Relaxed structures from a DFT study of a Si dangling bond (backed by three O) near the interface of SiO2 on Si(001) (model 2)

They can include metastable forms and reference structures, such as a clean host or a free molecule. Learned potentials proposed many of the starting structures, and made any amorphous part.

A reaction's end (H9NO84Si167), relaxed in r2SCAN:
261
Lattice="12.1738 0 0 0 12.1738 0 0.0833 -0.0539 29.9199" pbc="T T T"
H 12.132 8.186 0.068
Si 9.071 6.944 0.207
Si 7.023 10.743 0.563
Si 4.107 5.246 0.664
O 7.855 7.928 0.666
Si 0.939 0.414 0.825
O 8.612 5.569 0.928
H 3.53 1.232 1.125
Si 10.069 3.01 1.135
O 3.865 6.798 1.052
Si 11.166 7.756 1.094
O 2.045 11.423 1.143
Si 4.915 1.762 1.226
Si 0.03 4.097 1.238
Si 10.911 11.651 1.271
Si 7.32 8.834 1.947
O 2.99 9.101 1.882
Si 6.148 0.057 2.224
Si 8.735 4.599 2.244
Si 1.139 2.334 2.31
Si 4.739 3.762 2.371
Si 3.543 7.65 2.409
Si 9.926 1.147 2.509
Si 12.058 6.073 2.469
Si 10.995 9.656 2.468
Si 2.515 10.564 2.454
Si 6.738 4.276 3.537
Si 5.588 7.998 3.505
Si 7.929 0.662 3.647
Si 9.034 9.188 3.623
Si 4.352 11.498 3.618
Si 2.963 3.007 3.685
Si 1.801 6.679 3.704
Si 10.277 5.466 3.827
Si 0.639 10.223 3.828
Si 11.656 1.813 3.89
Si 6.129 6.128 4.897
Si 3.68 1.165 4.979
Si 7.309 2.482 4.993
Si 9.641 7.354 5.049
Si 4.94 9.714 5.014
Si 8.492 10.992 5.021
Si 2.394 4.841 5.051
Si 0.054 12.103 5.135
Si 10.974 3.66 5.161
Si 1.226 8.432 5.168
Si 4.292 5.481 6.308
Si 1.899 0.564 6.42
Si 5.489 1.831 6.351
Si 9.113 3.037 6.426
Si 7.856 6.705 6.403
Si 11.504 7.89 6.432
Si 3.106 9.096 6.401
Si 6.705 10.359 6.404
Si 10.337 11.539 6.403
Si 0.62 4.274 6.486
Si 6.099 0.013 7.736
Si 4.882 3.661 7.714
Si 3.682 7.274 7.742
Si 9.74 1.194 7.758
Si 1.251 2.4 7.768
Si 8.499 4.876 7.762
Si 12.143 6.092 7.816
Si 7.28 8.531 7.766
Si 10.939 9.729 7.779
Si 2.488 10.921 7.773
Si 7.923 0.585 9.107
Si 11.585 1.78 9.113
Si 3.068 3.039 9.111
Si 6.688 4.251 9.122
Si 10.317 5.464 9.149
Si 1.835 6.718 9.115
Si 5.466 7.919 9.128
Si 9.109 9.12 9.121
Si 0.623 10.335 9.108
Si 4.297 11.573 9.117
Si 2.443 4.877 10.447
Si 3.671 1.205 10.485
Si 7.29 2.391 10.46
Si 10.942 3.603 10.455
Si 6.099 6.101 10.47
Si 9.725 7.318 10.485
Si 1.226 8.538 10.498
Si 4.874 9.758 10.486
Si 8.528 10.946 10.485
Si 12.196 12.135 10.502
Si 9.117 2.963 11.807
Si 0.599 4.258 11.772
Si 4.273 5.484 11.807
Si 7.909 6.732 11.845
Si 11.545 7.942 11.843
Si 6.699 10.37 11.838
Si 1.862 0.567 11.861
Si 5.486 1.793 11.859
Si 3.046 9.187 11.855
Si 10.364 11.504 11.862
Si 1.25 2.448 13.112
Si 8.498 4.827 13.085
Si 12.122 6.075 13.118
Si 3.683 7.335 13.128
Si 9.712 1.136 13.199
Si 4.906 3.66 13.164
Si 7.35 8.6 13.213
Si 10.98 9.722 13.313
Si 2.432 10.944 13.334
Si 6.036 12.13 13.256
Si 11.607 1.798 14.422
Si 1.797 6.744 14.37
Si 3.075 3.047 14.473
Si 6.741 4.266 14.523
Si 10.27 5.434 14.451
Si 5.511 7.955 14.496
Si 7.872 0.521 14.591
Si 9.136 9.164 14.695
Si 4.265 11.502 14.736
Si 0.603 10.345 14.75
Si 10.976 3.601 15.744
Si 2.543 4.985 15.673
Si 6.349 6.203 15.806
Si 3.655 1.292 15.927
Si 7.402 2.445 15.851
Si 9.399 7.114 15.865
Si 12.162 0.148 15.985
Si 1.151 8.351 15.969
Si 4.847 9.562 16.096
Si 8.488 10.983 16.143
O 7.864 6.654 16.426
Si 0.608 4.481 16.922
Si 4.217 6.035 17.018
Si 11.48 7.284 17.128
Si 10.119 0.279 17.206
Si 5.543 1.992 17.165
Si 9.368 2.617 17.167
Si 1.798 0.911 17.326
Si 3.201 8.221 17.287
Si 6.736 9.939 17.512
O 12.122 5.847 17.58
O 5.295 3.334 18.051
O 5.947 0.826 18.208
H 2.179 11.959 18.218
Si 1.444 2.998 18.485
O 11.329 8.057 18.542
O 9.194 3.425 18.614
Si 4.252 4.4 18.681
O 2.989 8.519 18.896
O 2.867 3.615 19.018
Si 5.995 11.585 18.969
O 9.931 10.174 19.154
Si 7.264 8.396 19.347
Si 10.532 11.665 19.348
O 8.823 7.871 19.431
O 6.254 7.114 19.505
Si 10.241 8.653 19.552
O 4.537 11.328 19.638
O 0.444 2.92 19.76
O 12.095 11.674 19.837
O 4.865 4.929 20.08
O 7.104 11.685 20.145
Si 8.909 3.237 20.204
O 7.89 2.002 20.378
O 9.675 0.151 20.547
Si 2.926 8.317 20.505
H 7.026 9.218 20.556
H 4.305 2.055 20.73
Si 5.37 6.35 20.651
O 2.346 0.023 20.832
Si 8.124 0.492 20.904
H 5.025 2.112 20.902
O 1.427 7.897 20.947
O 10.297 2.909 20.969
O 8.228 4.507 20.954
O 4.061 7.254 20.993
O 10.963 8.674 20.988
Si 3.665 11.25 20.993
Si 11.885 2.753 21.182
O 3.221 9.722 21.227
Si 0.759 12.101 21.171
Si 12.182 7.909 21.73
O 0.16 1.31 21.752
O 11.69 6.374 21.811
O 6.288 5.969 21.94
O 0.143 3.853 22.268
Si 7.341 4.776 22.3
O 0.628 10.98 22.303
O 4.578 11.666 22.253
N 7.831 0.345 22.554
O 6.636 3.385 22.77
Si 12.008 5.277 22.94
H 7.503 11.622 22.876
H 8.581 0.645 23.157
O 0.104 8.629 23.191
O 8.257 5.239 23.563
Si 12.215 10.206 23.575
O 1.141 5.789 23.719
Si 4.614 -0.008 23.785
O 4.967 1.557 23.772
O 10.705 10.753 23.826
O 10.82 5.265 24.018
Si 6.115 2.625 24.108
O 3.155 11.897 24.434
Si 9.417 4.782 24.603
O 9.518 3.163 24.715
O 5.723 11.387 24.659
O 8.207 10.598 24.822
O 0.966 10.487 24.882
O 7.284 1.9 24.982
O 5.438 3.749 25.042
O 3.213 5.248 25.037
O 5.597 6.353 24.966
O 6.303 8.87 24.979
Si 9.721 11.089 25.066
O 9.614 0.537 25.241
Si 1.627 5.409 25.197
Si 6.719 10.371 25.398
Si 8.818 1.937 25.498
Si 4.724 5.098 25.497
Si 2.389 10.969 25.503
O 0.96 3.976 25.612
Si 6.035 7.589 25.907
O 3.31 9.697 25.902
O 9.194 5.451 26.065
O 1.24 6.621 26.206
O 10.312 10.192 26.264
O 2.905 2.457 26.553
O 7.373 7.236 26.74
O 0.447 1.55 26.824
Si 1.37 2.909 26.769
O 2.149 11.751 26.896
O 4.85 7.896 26.962
O 6.669 10.515 27.024
O 8.854 2.267 27.07
O 4.729 5.146 27.116
H 3.619 2.646 27.172
Si 8.277 6.012 27.276
Si 3.722 8.988 27.308
O 12.01 8.502 27.522
Si 1.078 7.424 27.604
Si 11.131 9.876 27.609
Si 0.906 0.232 27.685
O 7.307 4.797 27.76
O 2.416 8.284 27.945
O 12.013 11.209 27.888
O 5.431 2.905 28.078
Si 5.771 4.497 28.15
O 1.135 3.689 28.15
O 5.505 0.283 28.286
O 4.404 10.047 28.344
Si 5.822 10.855 28.393
O 9.278 0.148 28.513
O 9.156 6.578 28.52
Si 8.895 1.722 28.572
O 0.91 6.271 28.747
O 10.002 9.784 28.792
Si 5.866 1.671 29.049
O 1.28 0.756 29.176
O 7.46 1.827 29.301
Si 1.307 4.779 29.307
O 9.894 2.634 29.449
O 5.492 5.117 29.608
Si 9.386 11.094 29.608
O 2.881 4.715 29.753

A reaction's end (H9NO84Si167), relaxed in r2SCAN:
261
Lattice="12.1738 0 0 0 12.1738 0 0.0833 -0.0539 29.9199" pbc="T T T"
H 12.125 8.184 0.059
Si 9.068 6.952 0.206
Si 7.023 10.748 0.545
Si 4.105 5.25 0.665
O 7.852 7.939 0.659
Si 0.93 0.408 0.819
O 8.601 5.581 0.931
H 3.519 1.232 1.127
Si 10.056 3.009 1.088
O 3.865 6.802 1.056
Si 11.164 7.756 1.09
O 2.041 11.422 1.142
Si 4.905 1.761 1.223
Si 0.021 4.095 1.216
Si 10.906 11.643 1.261
Si 7.315 8.841 1.94
O 2.985 9.1 1.885
Si 6.143 0.055 2.215
Si 8.732 4.591 2.231
Si 1.13 2.335 2.298
Si 4.734 3.761 2.37
Si 3.54 7.65 2.413
Si 9.918 1.151 2.481
Si 12.053 6.066 2.461
Si 10.992 9.654 2.466
Si 2.511 10.564 2.453
Si 6.737 4.272 3.534
Si 5.587 7.998 3.506
Si 7.927 0.661 3.636
Si 9.03 9.186 3.621
Si 4.35 11.496 3.616
Si 2.955 3.005 3.68
Si 1.795 6.674 3.702
Si 10.273 5.457 3.82
Si 0.635 10.221 3.828
Si 11.644 1.812 3.875
Si 6.129 6.124 4.897
Si 3.676 1.163 4.976
Si 7.307 2.477 4.991
Si 9.638 7.348 5.044
Si 4.938 9.712 5.016
Si 8.491 10.992 5.017
Si 2.39 4.838 5.052
Si 0.048 12.105 5.129
Si 10.971 3.655 5.159
Si 1.222 8.428 5.167
Si 4.291 5.477 6.309
Si 1.894 0.561 6.418
Si 5.486 1.828 6.351
Si 9.111 3.032 6.426
Si 7.856 6.701 6.405
Si 11.501 7.885 6.432
Si 3.103 9.091 6.403
Si 6.704 10.357 6.405
Si 10.335 11.537 6.403
Si 0.617 4.269 6.487
Si 6.096 0.009 7.739
Si 4.882 3.657 7.717
Si 3.68 7.269 7.746
Si 9.739 1.191 7.762
Si 1.251 2.396 7.772
Si 8.501 4.871 7.766
Si 12.143 6.087 7.818
Si 7.28 8.528 7.768
Si 10.938 9.726 7.781
Si 2.484 10.918 7.774
Si 7.922 0.581 9.112
Si 11.585 1.775 9.119
Si 3.069 3.035 9.117
Si 6.689 4.246 9.127
Si 1.834 6.711 9.122
Si 5.466 7.914 9.133
Si 9.11 9.116 9.125
Si 0.622 10.329 9.114
Si 4.294 11.569 9.121
Si 10.32 5.458 9.156
Si 3.67 1.2 10.494
Si 7.291 2.386 10.467
Si 10.946 3.595 10.465
Si 2.444 4.871 10.458
Si 6.101 6.096 10.477
Si 9.728 7.313 10.492
Si 1.227 8.533 10.507
Si 4.873 9.754 10.492
Si 8.529 10.942 10.492
Si 12.197 12.13 10.511
Si 9.12 2.956 11.816
Si 0.604 4.245 11.789
Si 4.276 5.479 11.817
Si 6.699 10.364 11.845
Si 1.862 0.561 11.876
Si 5.488 1.787 11.869
Si 7.913 6.726 11.854
Si 11.547 7.935 11.854
Si 3.046 9.183 11.867
Si 10.366 11.499 11.872
Si 1.252 2.436 13.14
Si 8.503 4.82 13.094
Si 12.127 6.067 13.13
Si 3.692 7.332 13.141
Si 9.714 1.13 13.212
Si 4.906 3.654 13.176
Si 7.355 8.597 13.223
Si 10.982 9.717 13.325
Si 6.038 12.122 13.266
Si 2.434 10.94 13.351
Si 1.806 6.734 14.377
Si 11.602 1.788 14.451
Si 3.086 3.032 14.5
Si 6.744 4.262 14.53
Si 10.274 5.424 14.464
Si 5.521 7.953 14.513
Si 7.874 0.513 14.602
Si 9.139 9.162 14.709
Si 0.602 10.342 14.768
Si 4.272 11.495 14.752
Si 2.547 4.977 15.688
Si 10.975 3.596 15.773
Si 6.356 6.196 15.818
Si 7.402 2.439 15.855
Si 9.406 7.107 15.873
Si 12.152 0.139 16.02
Si 3.671 1.276 15.962
Si 1.164 8.342 15.972
Si 4.865 9.562 16.119
Si 8.493 10.981 16.165
O 7.872 6.647 16.439
Si 0.615 4.476 16.944
Si 4.225 6.024 17.031
Si 11.493 7.279 17.127
Si 5.568 1.978 17.201
Si 9.356 2.604 17.184
Si 10.105 0.277 17.256
Si 1.8 0.9 17.344
Si 3.215 8.216 17.293
O 12.128 5.845 17.599
Si 6.754 9.946 17.55
O 5.312 3.319 18.089
H 2.166 11.944 18.236
O 6.03 0.835 18.253
Si 1.457 2.988 18.502
O 11.347 8.079 18.527
O 9.144 3.38 18.642
Si 4.263 4.391 18.7
O 3.007 8.525 18.899
O 2.883 3.597 19.038
Si 6.024 11.596 19.025
O 9.91 10.166 19.169
O 8.852 7.846 19.445
Si 7.293 8.38 19.359
Si 10.493 11.659 19.415
O 6.278 7.099 19.503
Si 10.261 8.65 19.551
O 4.532 11.369 19.628
O 0.458 2.907 19.777
O 12.062 11.679 19.875
O 4.87 4.928 20.101
Si 8.904 3.206 20.238
O 7.064 11.687 20.271
O 7.895 1.971 20.482
Si 2.949 8.327 20.507
H 7.056 9.194 20.573
O 9.647 0.057 20.678
Si 5.386 6.353 20.654
O 2.33 0.032 20.81
Si 8.116 0.468 21.031
O 10.308 2.885 20.967
O 8.232 4.491 20.97
O 4.09 7.272 20.997
O 1.457 7.891 20.952
O 11.006 8.687 20.976
Si 3.655 11.273 20.979
Si 11.895 2.75 21.197
O 3.24 9.738 21.222
Si 0.755 12.105 21.191
Si 12.212 7.911 21.733
O 0.168 1.313 21.783
O 11.7 6.382 21.805
O 6.307 5.98 21.945
O 4.557 11.724 22.235
O 0.145 3.863 22.269
Si 7.323 4.753 22.301
O 0.66 10.982 22.322
H 9.137 7.406 22.438
H 7.923 0.366 22.48
O 6.557 3.38 22.72
H 9.066 8.984 22.812
Si 12.007 5.287 22.943
N 8.891 8.055 23.174
O 0.14 8.63 23.188
H 7.891 7.977 23.313
O 8.223 5.163 23.586
Si 12.219 10.201 23.578
O 1.145 5.794 23.717
Si 4.582 0.007 23.78
O 4.942 1.574 23.777
O 10.704 10.744 23.79
O 10.806 5.271 24
Si 6.105 2.633 24.089
O 3.122 11.904 24.42
Si 9.419 4.78 24.615
O 5.69 11.397 24.641
O 9.557 3.166 24.747
O 7.33 1.846 24.815
O 8.19 10.661 24.768
O 0.946 10.489 24.9
O 3.241 5.22 25.004
O 5.611 6.364 24.963
O 6.313 8.883 24.964
Si 9.718 11.09 25.03
O 5.503 3.755 25.073
O 9.666 0.533 25.238
Si 1.655 5.406 25.185
Si 8.829 1.908 25.444
Si 6.718 10.398 25.36
Si 4.747 5.101 25.495
Si 2.376 10.972 25.503
O 0.978 3.979 25.602
Si 6.044 7.606 25.901
O 3.305 9.704 25.889
O 9.196 5.456 26.071
O 1.29 6.621 26.198
O 10.292 10.179 26.23
O 2.919 2.458 26.544
O 7.373 7.251 26.746
O 0.455 1.556 26.814
Si 1.383 2.909 26.76
O 4.849 7.908 26.945
O 2.151 11.754 26.897
O 8.741 2.219 27.026
O 6.669 10.539 26.99
O 4.731 5.156 27.113
H 3.627 2.641 27.171
Si 8.28 6.026 27.275
Si 3.722 8.999 27.296
O 12.014 8.501 27.494
Si 1.088 7.43 27.589
Si 11.121 9.871 27.57
Si 0.896 0.231 27.673
O 7.308 4.813 27.764
O 11.999 11.21 27.849
O 2.418 8.299 27.942
O 5.435 2.915 28.079
O 1.15 3.691 28.14
Si 5.773 4.508 28.151
O 5.499 0.295 28.27
O 4.41 10.058 28.325
Si 5.827 10.868 28.366
O 9.277 0.148 28.498
Si 8.866 1.715 28.539
O 9.16 6.587 28.521
O 0.911 6.276 28.731
O 10.002 9.782 28.766
Si 5.859 1.674 29.047
O 1.262 0.746 29.169
O 7.452 1.814 29.313
Si 1.308 4.786 29.295
O 9.872 2.645 29.397
O 5.489 5.125 29.609
Si 9.389 11.089 29.586
O 2.878 4.724 29.753

A reaction's end (H9NO84Si167), relaxed in r2SCAN:
261
Lattice="12.1738 0 0 0 12.1738 0 0.0833 -0.0539 29.9199" pbc="T T T"
H 12.132 8.183 0.067
Si 9.072 6.942 0.208
Si 7.025 10.741 0.563
Si 4.11 5.244 0.666
O 7.856 7.925 0.668
Si 0.941 0.412 0.826
O 8.614 5.566 0.928
H 3.533 1.23 1.127
Si 10.072 3.007 1.136
O 3.869 6.797 1.054
Si 11.168 7.753 1.094
O 2.048 11.421 1.144
Si 4.918 1.76 1.227
Si 0.032 4.095 1.238
Si 10.914 11.648 1.272
Si 7.322 8.832 1.948
O 2.993 9.099 1.883
Si 6.15 0.054 2.225
Si 8.738 4.596 2.245
Si 1.141 2.332 2.311
Si 4.741 3.76 2.372
Si 3.546 7.648 2.41
Si 9.929 1.144 2.51
Si 12.061 6.071 2.47
Si 10.997 9.653 2.468
Si 2.518 10.562 2.454
Si 6.741 4.274 3.538
Si 5.59 7.996 3.507
Si 7.931 0.659 3.648
Si 9.037 9.186 3.624
Si 4.354 11.496 3.619
Si 2.965 3.005 3.686
Si 1.803 6.677 3.705
Si 10.279 5.464 3.828
Si 0.641 10.221 3.829
Si 11.658 1.811 3.891
Si 6.131 6.126 4.899
Si 3.682 1.163 4.979
Si 7.311 2.48 4.994
Si 9.643 7.352 5.05
Si 4.943 9.712 5.015
Si 8.495 10.989 5.022
Si 2.396 4.839 5.052
Si 0.057 12.101 5.136
Si 10.976 3.658 5.162
Si 1.228 8.43 5.169
Si 4.294 5.48 6.309
Si 1.901 0.562 6.421
Si 5.491 1.83 6.352
Si 9.115 3.035 6.427
Si 7.859 6.703 6.404
Si 11.506 7.888 6.433
Si 3.108 9.094 6.402
Si 6.707 10.357 6.405
Si 10.339 11.537 6.404
Si 0.622 4.272 6.487
Si 6.101 0.011 7.737
Si 4.885 3.659 7.715
Si 3.684 7.272 7.743
Si 9.742 1.192 7.759
Si 1.254 2.399 7.769
Si 8.502 4.874 7.763
Si 12.146 6.09 7.817
Si 7.282 8.529 7.767
Si 10.941 9.727 7.78
Si 2.49 10.919 7.774
Si 7.925 0.583 9.108
Si 11.587 1.779 9.114
Si 3.07 3.038 9.112
Si 6.69 4.25 9.123
Si 10.32 5.463 9.15
Si 1.837 6.717 9.116
Si 5.468 7.917 9.129
Si 9.111 9.118 9.122
Si 0.625 10.333 9.11
Si 4.299 11.571 9.118
Si 2.445 4.876 10.448
Si 3.673 1.204 10.486
Si 7.292 2.389 10.461
Si 10.944 3.601 10.456
Si 6.101 6.1 10.471
Si 9.727 7.316 10.486
Si 1.229 8.536 10.499
Si 4.876 9.757 10.487
Si 8.53 10.944 10.486
Si 12.198 12.134 10.504
Si 9.12 2.962 11.808
Si 0.601 4.257 11.773
Si 4.275 5.482 11.808
Si 7.911 6.73 11.847
Si 11.547 7.941 11.844
Si 6.701 10.368 11.839
Si 1.864 0.565 11.863
Si 5.488 1.792 11.861
Si 3.048 9.186 11.856
Si 10.366 11.502 11.863
Si 1.252 2.447 13.113
Si 8.5 4.826 13.086
Si 12.125 6.074 13.12
Si 3.685 7.334 13.13
Si 9.714 1.134 13.201
Si 4.908 3.659 13.165
Si 7.352 8.599 13.215
Si 10.982 9.72 13.314
Si 2.434 10.943 13.336
Si 6.038 12.128 13.257
Si 11.609 1.796 14.423
Si 1.799 6.743 14.371
Si 3.077 3.045 14.475
Si 6.743 4.265 14.524
Si 10.272 5.433 14.451
Si 5.513 7.954 14.497
Si 7.874 0.52 14.592
Si 9.138 9.163 14.696
Si 4.267 11.5 14.737
Si 0.604 10.343 14.751
Si 10.978 3.6 15.745
Si 2.545 4.983 15.674
Si 6.351 6.201 15.807
Si 3.657 1.291 15.929
Si 7.404 2.444 15.852
Si 9.401 7.112 15.866
Si 12.164 0.146 15.985
Si 1.153 8.349 15.97
Si 4.849 9.56 16.098
Si 8.49 10.981 16.145
O 7.866 6.653 16.427
Si 0.61 4.48 16.923
Si 4.219 6.034 17.02
Si 11.482 7.282 17.129
Si 10.121 0.278 17.207
Si 5.545 1.99 17.167
Si 9.37 2.617 17.168
Si 1.8 0.909 17.327
Si 3.203 8.22 17.288
Si 6.738 9.937 17.515
O 12.124 5.846 17.581
O 5.297 3.332 18.054
O 5.951 0.825 18.21
H 2.18 11.956 18.218
Si 1.445 2.996 18.486
O 11.331 8.056 18.543
O 9.197 3.426 18.614
Si 4.253 4.399 18.683
O 2.992 8.518 18.897
O 2.869 3.613 19.02
Si 5.997 11.584 18.971
O 9.933 10.172 19.155
Si 7.266 8.394 19.349
Si 10.534 11.663 19.348
O 8.825 7.869 19.433
O 6.256 7.112 19.506
Si 10.243 8.651 19.553
O 4.538 11.327 19.639
O 0.445 2.918 19.761
O 12.096 11.671 19.839
O 4.865 4.928 20.082
Si 8.911 3.236 20.204
O 7.103 11.685 20.15
O 7.892 2.001 20.376
O 9.677 0.149 20.547
Si 2.928 8.316 20.506
H 7.028 9.215 20.558
Si 5.372 6.349 20.653
O 2.347 0.023 20.834
H 4.324 2.052 20.756
Si 8.126 0.491 20.906
H 5.056 2.099 20.866
O 1.429 7.896 20.948
O 10.298 2.909 20.97
O 8.229 4.506 20.955
O 4.063 7.254 20.995
O 10.965 8.672 20.989
Si 3.666 11.249 20.993
Si 11.886 2.752 21.183
O 3.222 9.721 21.228
Si 0.761 12.099 21.173
Si 12.184 7.907 21.732
O 0.16 1.308 21.753
O 11.693 6.372 21.812
O 6.29 5.967 21.942
O 0.145 3.851 22.269
Si 7.343 4.774 22.302
O 0.63 10.979 22.305
O 4.579 11.666 22.254
N 7.838 0.35 22.556
O 6.638 3.383 22.77
Si 12.009 5.276 22.941
H 7.505 11.63 22.883
H 8.593 0.647 23.154
O 0.106 8.627 23.192
O 8.258 5.237 23.565
Si 12.217 10.204 23.576
O 1.142 5.787 23.72
Si 4.616 -0.009 23.786
O 4.969 1.555 23.774
O 10.707 10.751 23.827
O 10.821 5.263 24.018
Si 6.118 2.622 24.109
O 3.156 11.894 24.435
Si 9.418 4.779 24.604
O 9.52 3.161 24.716
O 5.725 11.385 24.659
O 8.208 10.595 24.823
O 0.968 10.485 24.883
O 7.286 1.897 24.984
O 5.443 3.748 25.044
O 3.214 5.242 25.037
O 5.596 6.352 24.966
O 6.304 8.868 24.98
Si 9.723 11.086 25.067
O 9.616 0.535 25.243
Si 1.629 5.406 25.198
Si 6.721 10.368 25.398
Si 8.82 1.935 25.499
Si 4.725 5.095 25.498
Si 2.391 10.966 25.505
O 0.96 3.974 25.614
Si 6.036 7.586 25.907
O 3.312 9.695 25.904
O 9.197 5.448 26.066
O 1.245 6.619 26.207
O 10.314 10.188 26.264
O 2.907 2.455 26.551
O 7.375 7.233 26.739
O 0.449 1.548 26.825
Si 1.372 2.907 26.77
O 2.151 11.749 26.897
O 4.852 7.894 26.964
O 6.671 10.513 27.024
O 8.857 2.264 27.071
O 4.731 5.144 27.117
H 3.621 2.642 27.17
Si 8.279 6.009 27.277
Si 3.725 8.986 27.31
O 12.013 8.499 27.522
Si 1.081 7.422 27.605
Si 11.133 9.873 27.609
Si 0.908 0.23 27.686
O 7.308 4.794 27.76
O 2.418 8.282 27.948
O 12.015 11.206 27.888
O 5.432 2.902 28.078
O 1.139 3.685 28.152
Si 5.772 4.495 28.15
O 5.507 0.281 28.287
O 4.406 10.045 28.345
Si 5.824 10.853 28.394
O 9.28 0.145 28.514
O 9.157 6.577 28.521
Si 8.897 1.72 28.573
O 0.912 6.268 28.747
O 10.005 9.781 28.793
Si 5.868 1.669 29.049
O 1.282 0.753 29.177
O 7.462 1.825 29.301
Si 1.309 4.777 29.309
O 9.896 2.631 29.45
O 5.494 5.114 29.609
Si 9.388 11.091 29.609
O 2.883 4.714 29.755
